Relaxed structures from a DFT study of interstitial H at the (113) twin boundary in C54 TiSi2

They can include metastable forms and reference structures, such as a clean host or a free molecule. Learned potentials proposed many of the starting structures, and made any amorphous part.

A slab (HSi96Ti48), relaxed in r2SCAN with the first 20 atoms held:
145
Lattice="9.5151 0 0 3.6002 7.5218 0 0 0 40.75" pbc="T T F"
Si 5.832 3.123 18.405
Si 10.589 3.123 18.405
Si 4.633 6.003 18.535
Si 9.391 6.003 18.535
Ti 3.577 1.875 18.972
Ti 8.335 1.875 18.972
Si 1.158 0.936 19.682
Si 5.915 0.936 19.682
Ti 2.395 4.929 19.682
Ti 7.152 4.929 19.682
Si 4.847 6.037 20.796
Si 9.605 6.037 20.796
Si 2.337 2.722 20.983
Si 7.095 2.722 20.983
Si 7.171 7.128 21.169
Si 11.928 7.128 21.169
Ti 4.743 3.61 21.492
Ti 9.501 3.61 21.492
Ti 1.103 0.764 22.145
Ti 5.861 0.764 22.145
Si 3.624 1.437 6.5
Si 8.381 1.437 6.5
Si 5.987 4.774 6.723
Si 10.744 4.774 6.723
Si 1.208 0.368 7.071
Si 5.966 0.368 7.07
Ti 3.626 3.853 7.303
Ti 8.383 3.853 7.303
Si 5.994 2.652 7.943
Si 10.751 2.652 7.944
Ti 7.216 6.765 7.853
Ti 11.974 6.765 7.853
Si 4.798 5.711 8.592
Si 9.555 5.711 8.592
Si 3.582 1.589 8.893
Si 8.339 1.589 8.892
Si 2.404 4.487 9.41
Si 7.162 4.487 9.41
Ti 1.212 0.486 9.661
Ti 5.97 0.486 9.661
Ti 4.811 3.353 10.214
Ti 9.569 3.353 10.213
Si 7.216 6.82 10.403
Si 11.974 6.82 10.403
Si 2.437 2.23 11.026
Si 7.195 2.23 11.026
Si 4.76 5.723 11.156
Si 9.518 5.723 11.156
Si 4.736 1.112 11.779
Si 9.493 1.112 11.779
Ti 2.406 4.583 11.959
Ti 7.164 4.583 11.959
Ti 5.987 7.487 12.543
Ti 10.745 7.487 12.543
Si 4.802 3.429 12.765
Si 9.56 3.429 12.765
Si 3.64 6.334 13.337
Si 8.398 6.334 13.337
Si 2.361 2.324 13.533
Si 7.118 2.324 13.533
Si 5.945 5.223 14.09
Si 10.703 5.223 14.09
Ti 4.767 1.169 14.315
Ti 9.525 1.169 14.315
Ti 3.588 4.081 14.92
Ti 8.345 4.081 14.92
Si 2.417 0.014 15.095
Si 7.175 0.014 15.095
Si 5.989 2.917 15.717
Si 10.746 2.917 15.717
Si 3.559 6.45 15.858
Si 8.316 6.45 15.858
Si 3.535 1.816 16.439
Si 8.292 1.816 16.439
Ti 5.987 5.264 16.627
Ti 10.744 5.264 16.627
Ti 1.187 0.714 17.243
Ti 5.945 0.714 17.243
Si 3.605 4.074 17.487
Si 8.362 4.074 17.487
Si 7.143 7.067 18.029
Si 11.901 7.067 18.028
Si 2.358 4.872 22.316
Si 7.116 4.874 22.312
Si 8.289 1.901 22.945
Si 3.531 1.903 22.951
Si 4.797 5.928 23.192
Si 9.559 5.929 23.194
Si 5.938 3.078 23.688
Si 10.694 3.077 23.692
Ti 7.149 7.059 23.848
Ti 11.907 7.058 23.852
Ti 3.537 4.166 24.49
Ti 8.295 4.169 24.485
Si 1.14 0.72 24.681
Si 5.891 0.725 24.679
Si 5.937 5.323 25.292
Si 10.69 5.324 25.308
Si 3.592 1.813 25.462
Si 8.344 1.82 25.452
Si 3.605 6.431 26.028
Si 8.361 6.44 26.027
Ti 5.943 2.957 26.233
Ti 10.705 2.955 26.242
Ti 2.359 0.067 26.83
Ti 7.112 0.065 26.813
Si 3.526 4.113 27.03
Si 8.307 4.121 27.015
Si 4.706 1.216 27.646
Si 9.473 1.202 27.608
Si 5.957 5.237 27.765
Si 10.753 5.232 27.8
Si 2.407 2.308 28.406
Si 7.179 2.307 28.358
Ti 3.593 6.371 28.578
Ti 8.347 6.379 28.579
Ti 4.765 3.465 29.143
Ti 9.522 3.471 29.146
Si 7.071 0.007 29.352
Si 5.985 7.506 29.408
Si 7.109 4.599 29.843
Si 2.37 4.596 29.976
Si 9.581 1.114 30.112
Si 4.813 1.084 30.223
Si 4.791 5.707 30.727
Si 9.558 5.734 30.746
Ti 7.167 2.236 30.919
Ti 2.429 2.256 30.985
Ti 11.943 6.864 31.42
Si 4.877 3.39 31.631
Ti 7.134 6.893 31.641
Si 9.529 3.37 31.658
Si 7.301 4.464 32.198
Si 1.102 0.499 32.269
Si 6.036 0.452 32.436
Si 2.326 4.585 32.503
Si 8.429 1.39 33.128
Ti 9.47 5.473 33.346
Ti 4.659 5.613 33.252
Si 3.681 2.907 33.588
Ti 10.644 2.754 33.744
Ti 6.251 2.862 33.737
Si 11.676 6.646 34.002
Si 6.996 5.518 34.197
H 9.757 4.113 34.601

A slab (HSi96Ti48), relaxed in r2SCAN with the first 20 atoms held:
145
Lattice="9.5151 0 0 3.6002 7.5218 0 0 0 40.75" pbc="T T F"
Si 5.832 3.123 18.405
Si 10.589 3.123 18.405
Si 4.633 6.003 18.535
Si 9.391 6.003 18.535
Ti 3.577 1.875 18.972
Ti 8.335 1.875 18.972
Si 1.158 0.936 19.682
Si 5.915 0.936 19.682
Ti 2.395 4.929 19.682
Ti 7.152 4.929 19.682
Si 4.847 6.037 20.796
Si 9.605 6.037 20.796
Si 2.337 2.722 20.983
Si 7.095 2.722 20.983
Si 7.171 7.128 21.169
Si 11.928 7.128 21.169
Ti 4.743 3.61 21.492
Ti 9.501 3.61 21.492
Ti 1.103 0.764 22.145
Ti 5.861 0.764 22.145
Si 3.62 1.438 6.5
Si 8.376 1.438 6.5
Si 5.986 4.775 6.721
Si 10.744 4.775 6.721
Si 1.206 0.369 7.07
Si 5.963 0.369 7.07
Ti 3.625 3.854 7.302
Ti 8.383 3.854 7.302
Si 5.994 2.653 7.943
Si 10.752 2.653 7.943
Ti 7.216 6.765 7.852
Ti 11.974 6.765 7.852
Si 4.798 5.711 8.592
Si 9.555 5.712 8.591
Si 3.582 1.589 8.892
Si 8.34 1.589 8.892
Si 2.404 4.487 9.409
Si 7.161 4.487 9.409
Ti 1.212 0.487 9.66
Ti 5.969 0.487 9.66
Ti 4.811 3.353 10.213
Ti 9.569 3.353 10.213
Si 7.216 6.821 10.403
Si 11.973 6.821 10.403
Si 2.437 2.23 11.025
Si 7.195 2.23 11.026
Si 4.76 5.723 11.156
Si 9.517 5.724 11.156
Si 4.736 1.112 11.779
Si 9.494 1.112 11.779
Ti 2.406 4.583 11.959
Ti 7.164 4.583 11.959
Ti 5.988 7.487 12.543
Ti 10.745 7.487 12.543
Si 4.802 3.429 12.765
Si 9.56 3.429 12.765
Si 3.641 6.334 13.337
Si 8.398 6.334 13.337
Si 2.361 2.324 13.533
Si 7.118 2.324 13.533
Si 5.945 5.223 14.09
Si 10.703 5.223 14.09
Ti 4.767 1.169 14.315
Ti 9.525 1.169 14.315
Ti 3.588 4.081 14.92
Ti 8.345 4.082 14.92
Si 2.417 0.014 15.095
Si 7.175 0.014 15.095
Si 5.989 2.918 15.717
Si 10.746 2.917 15.717
Si 3.559 6.45 15.858
Si 8.316 6.45 15.858
Si 3.535 1.816 16.439
Si 8.292 1.816 16.439
Ti 5.987 5.265 16.627
Ti 10.744 5.264 16.627
Ti 1.187 0.714 17.243
Ti 5.945 0.714 17.243
Si 3.604 4.074 17.487
Si 8.362 4.074 17.487
Si 7.144 7.067 18.028
Si 11.901 7.067 18.029
Si 2.359 4.875 22.311
Si 7.117 4.873 22.315
Si 3.532 1.903 22.946
Si 8.288 1.906 22.95
Si 4.802 5.931 23.195
Si 9.555 5.931 23.192
Si 5.937 3.08 23.693
Si 10.695 3.081 23.687
Ti 11.907 7.062 23.846
Ti 7.15 7.061 23.852
Ti 3.538 4.172 24.486
Ti 8.295 4.171 24.49
Si 1.134 0.729 24.677
Si 5.898 0.723 24.683
Si 5.933 5.328 25.311
Si 10.696 5.329 25.293
Si 3.591 1.823 25.455
Si 8.348 1.82 25.46
Si 3.603 6.445 26.022
Si 8.364 6.436 26.029
Ti 5.95 2.96 26.246
Ti 10.703 2.964 26.23
Ti 2.354 0.071 26.811
Ti 7.116 0.075 26.834
Si 3.554 4.127 27.017
Si 8.286 4.12 27.032
Si 4.714 1.209 27.619
Si 9.465 1.228 27.629
Si 5.999 5.237 27.805
Si 10.719 5.243 27.764
Si 2.418 2.319 28.356
Si 7.166 2.317 28.419
Ti 3.587 6.396 28.565
Ti 8.355 6.375 28.577
Ti 9.524 3.476 29.145
Ti 4.766 3.477 29.153
Si 2.326 0.015 29.343
Si 10.722 7.509 29.412
Si 2.35 4.624 29.855
Si 7.134 4.614 29.996
Si 4.822 1.106 30.135
Si 9.546 1.101 30.194
Si 9.536 5.713 30.739
Si 4.788 5.764 30.712
Ti 2.432 2.261 30.909
Ti 7.174 2.267 31.011
Ti 7.123 6.903 31.461
Si 9.654 3.399 31.625
Ti 11.895 6.888 31.617
Si 4.797 3.412 31.681
Si 2.6 4.466 32.217
Si 5.845 0.459 32.314
Si 1.175 0.562 32.334
Si 7.119 4.604 32.547
Si 3.656 1.427 33.166
Ti 4.788 5.728 33.233
Ti 9.544 5.559 33.276
Si 8.451 2.853 33.583
Ti 5.943 2.665 33.686
Ti 1.48 2.895 33.732
Si 7.305 6.67 34.03
Si 11.908 5.513 34.231
H 5.971 6.198 34.754

A slab (HSi96Ti48), relaxed in r2SCAN with the first 20 atoms held:
145
Lattice="9.5151 0 0 3.6002 7.5218 0 0 0 40.75" pbc="T T F"
Si 5.832 3.123 18.405
Si 10.589 3.123 18.405
Si 4.633 6.003 18.535
Si 9.391 6.003 18.535
Ti 3.577 1.875 18.972
Ti 8.335 1.875 18.972
Si 1.158 0.936 19.682
Si 5.915 0.936 19.682
Ti 2.395 4.929 19.682
Ti 7.152 4.929 19.682
Si 4.847 6.037 20.796
Si 9.605 6.037 20.796
Si 2.337 2.722 20.983
Si 7.095 2.722 20.983
Si 7.171 7.128 21.169
Si 11.928 7.128 21.169
Ti 4.743 3.61 21.492
Ti 9.501 3.61 21.492
Ti 1.103 0.764 22.145
Ti 5.861 0.764 22.145
Si 3.622 1.437 6.5
Si 8.376 1.438 6.501
Si 5.987 4.774 6.722
Si 10.744 4.774 6.722
Si 1.206 0.368 7.07
Si 5.964 0.369 7.07
Ti 3.626 3.853 7.303
Ti 8.383 3.853 7.303
Si 5.994 2.652 7.943
Si 10.752 2.652 7.944
Ti 7.216 6.765 7.853
Ti 11.974 6.765 7.853
Si 4.798 5.711 8.592
Si 9.555 5.711 8.592
Si 3.582 1.589 8.892
Si 8.341 1.589 8.893
Si 2.404 4.487 9.41
Si 7.162 4.487 9.41
Ti 1.212 0.486 9.661
Ti 5.97 0.487 9.661
Ti 4.811 3.353 10.213
Ti 9.569 3.353 10.214
Si 7.216 6.82 10.403
Si 11.974 6.82 10.403
Si 2.438 2.23 11.026
Si 7.195 2.23 11.026
Si 4.76 5.723 11.156
Si 9.518 5.723 11.156
Si 4.736 1.112 11.779
Si 9.494 1.112 11.779
Ti 2.406 4.583 11.959
Ti 7.164 4.583 11.959
Ti 5.988 7.487 12.543
Ti 10.745 7.487 12.543
Si 4.803 3.429 12.765
Si 9.56 3.428 12.765
Si 3.641 6.334 13.337
Si 8.398 6.334 13.337
Si 2.361 2.324 13.533
Si 7.119 2.324 13.533
Si 5.945 5.223 14.09
Si 10.703 5.223 14.09
Ti 4.767 1.169 14.316
Ti 9.525 1.169 14.315
Ti 3.588 4.081 14.92
Ti 8.346 4.081 14.92
Si 2.418 0.014 15.095
Si 7.175 0.014 15.095
Si 5.989 2.917 15.717
Si 10.747 2.917 15.717
Si 3.559 6.45 15.858
Si 8.317 6.45 15.858
Si 3.535 1.816 16.439
Si 8.293 1.816 16.439
Ti 5.987 5.264 16.627
Ti 10.744 5.264 16.627
Ti 1.187 0.714 17.243
Ti 5.945 0.714 17.243
Si 3.605 4.074 17.487
Si 8.362 4.074 17.487
Si 7.144 7.067 18.029
Si 11.901 7.067 18.028
Si 2.359 4.873 22.315
Si 7.116 4.874 22.312
Si 3.531 1.904 22.95
Si 8.29 1.901 22.946
Si 4.796 5.929 23.192
Si 9.558 5.929 23.195
Si 5.937 3.078 23.688
Si 10.694 3.078 23.692
Ti 7.149 7.059 23.847
Ti 11.907 7.058 23.851
Ti 3.537 4.167 24.489
Ti 8.295 4.169 24.486
Si 1.139 0.72 24.682
Si 5.891 0.724 24.679
Si 5.937 5.323 25.292
Si 10.691 5.324 25.309
Si 3.59 1.815 25.46
Si 8.346 1.819 25.454
Si 3.605 6.432 26.026
Si 8.36 6.439 26.023
Ti 5.944 2.957 26.233
Ti 10.705 2.955 26.244
Ti 2.357 0.069 26.831
Ti 7.111 0.066 26.815
Si 3.527 4.115 27.029
Si 8.307 4.119 27.018
Si 4.706 1.218 27.633
Si 9.47 1.205 27.614
Si 5.958 5.236 27.764
Si 10.754 5.231 27.803
Si 2.405 2.312 28.415
Si 7.176 2.307 28.365
Ti 3.595 6.372 28.573
Ti 8.342 6.384 28.566
Ti 4.763 3.466 29.143
Ti 9.522 3.47 29.154
Si 7.079 0 29.355
Si 5.97 7.5 29.407
Si 7.106 4.605 29.851
Si 2.373 4.612 29.987
Si 9.58 1.107 30.124
Si 4.793 1.091 30.2
Si 4.778 5.704 30.727
Si 9.547 5.744 30.713
Ti 7.181 2.239 30.93
Ti 2.419 2.27 31.002
Ti 11.92 6.883 31.456
Si 4.887 3.395 31.624
Ti 7.14 6.874 31.611
Si 9.537 3.399 31.682
Si 7.327 4.45 32.211
Si 1.117 0.482 32.278
Si 5.947 0.507 32.352
Si 2.31 4.609 32.548
Si 8.463 1.403 33.169
Ti 4.713 5.601 33.244
Ti 9.456 5.666 33.246
Si 3.685 2.898 33.587
Ti 10.699 2.676 33.688
Ti 6.23 2.873 33.731
Si 11.621 6.683 34.027
Si 7.048 5.511 34.215
H 3.49 6.292 34.7

A slab (HSi96Ti48), relaxed in r2SCAN with the first 20 atoms held:
145
Lattice="9.5151 0 0 3.6002 7.5218 0 0 0 40.75" pbc="T T F"
Si 5.832 3.123 18.405
Si 10.589 3.123 18.405
Si 4.633 6.003 18.535
Si 9.391 6.003 18.535
Ti 3.577 1.875 18.972
Ti 8.335 1.875 18.972
Si 1.158 0.936 19.682
Si 5.915 0.936 19.682
Ti 2.395 4.929 19.682
Ti 7.152 4.929 19.682
Si 4.847 6.037 20.796
Si 9.605 6.037 20.796
Si 2.337 2.722 20.983
Si 7.095 2.722 20.983
Si 7.171 7.128 21.169
Si 11.928 7.128 21.169
Ti 4.743 3.61 21.492
Ti 9.501 3.61 21.492
Ti 1.103 0.764 22.145
Ti 5.861 0.764 22.145
H 2.44 3.908 5.729
Si 3.735 1.397 6.506
Si 8.429 1.424 6.498
Si 10.803 4.673 6.612
Si 5.974 4.792 6.724
Si 1.23 0.374 7.068
Si 6.002 0.373 7.058
Ti 3.606 3.841 7.244
Ti 8.41 3.868 7.287
Si 6.003 2.66 7.933
Ti 7.224 6.757 7.86
Ti 11.955 6.754 7.853
Si 10.743 2.665 8.003
Si 4.78 5.716 8.585
Si 9.571 5.688 8.627
Si 3.568 1.592 8.888
Si 8.349 1.587 8.891
Si 2.387 4.488 9.403
Si 7.171 4.489 9.406
Ti 1.218 0.484 9.661
Ti 5.968 0.488 9.651
Ti 4.818 3.345 10.208
Ti 9.568 3.359 10.219
Si 7.214 6.818 10.405
Si 11.978 6.82 10.409
Si 2.438 2.23 11.029
Si 7.192 2.227 11.027
Si 4.762 5.717 11.149
Si 9.514 5.726 11.159
Si 4.734 1.109 11.775
Si 9.495 1.114 11.778
Ti 2.409 4.583 11.963
Ti 7.16 4.581 11.96
Ti 5.986 7.485 12.543
Ti 10.747 7.488 12.548
Si 4.802 3.426 12.764
Si 9.56 3.432 12.77
Si 3.641 6.333 13.338
Si 8.395 6.331 13.339
Si 2.361 2.322 13.534
Si 7.12 2.323 13.534
Si 5.943 5.219 14.09
Si 10.703 5.222 14.092
Ti 4.767 1.165 14.312
Ti 9.525 1.168 14.316
Ti 3.587 4.081 14.918
Ti 8.345 4.081 14.921
Si 2.417 0.011 15.095
Si 7.175 0.013 15.097
Si 5.988 2.916 15.716
Si 10.746 2.917 15.718
Si 3.559 6.449 15.858
Si 8.317 6.449 15.86
Si 3.535 1.814 16.438
Si 8.292 1.815 16.439
Ti 5.986 5.263 16.628
Ti 10.745 5.263 16.629
Ti 1.187 0.714 17.244
Ti 5.945 0.714 17.244
Si 3.605 4.073 17.487
Si 8.362 4.074 17.488
Si 7.143 7.067 18.026
Si 11.901 7.066 18.03
Si 2.359 4.874 22.313
Si 7.117 4.873 22.313
Si 3.531 1.903 22.947
Si 8.288 1.903 22.947
Si 4.797 5.929 23.193
Si 9.555 5.929 23.193
Si 5.938 3.077 23.69
Si 10.695 3.077 23.69
Ti 7.149 7.059 23.849
Ti 11.907 7.059 23.85
Ti 3.537 4.167 24.488
Ti 8.294 4.167 24.487
Si 1.135 0.722 24.681
Si 5.893 0.722 24.681
Si 5.936 5.322 25.295
Si 10.693 5.322 25.294
Si 3.59 1.814 25.456
Si 8.347 1.814 25.456
Si 3.602 6.434 26.025
Si 8.36 6.434 26.025
Ti 5.945 2.955 26.238
Ti 10.702 2.955 26.238
Ti 2.353 0.064 26.827
Ti 7.111 0.064 26.827
Si 3.538 4.114 27.023
Si 8.295 4.114 27.023
Si 4.709 1.211 27.62
Si 9.466 1.211 27.62
Si 5.956 5.233 27.771
Si 10.714 5.233 27.771
Si 2.409 2.306 28.387
Si 7.166 2.306 28.387
Ti 3.584 6.381 28.567
Ti 8.342 6.381 28.567
Ti 4.761 3.463 29.155
Ti 9.518 3.463 29.155
Si 5.946 7.506 29.391
Si 10.704 7.506 29.391
Si 2.343 4.604 29.873
Si 7.101 4.604 29.873
Si 4.793 1.082 30.144
Si 9.55 1.082 30.144
Si 4.756 5.743 30.722
Si 9.514 5.743 30.722
Ti 2.425 2.244 30.958
Ti 7.183 2.244 30.958
Ti 7.084 6.91 31.614
Ti 11.841 6.91 31.614
Si 4.835 3.435 31.695
Si 9.593 3.435 31.695
Si 2.54 4.461 32.239
Si 7.298 4.461 32.239
Si 1.028 0.503 32.331
Si 5.785 0.503 32.331
Si 3.874 1.883 33.248
Si 8.632 1.883 33.248
Ti 4.719 5.645 33.245
Ti 9.476 5.645 33.245
Ti 1.47 2.78 33.714
Ti 6.228 2.78 33.714
Si 7.046 5.504 34.253
Si 11.804 5.504 34.253
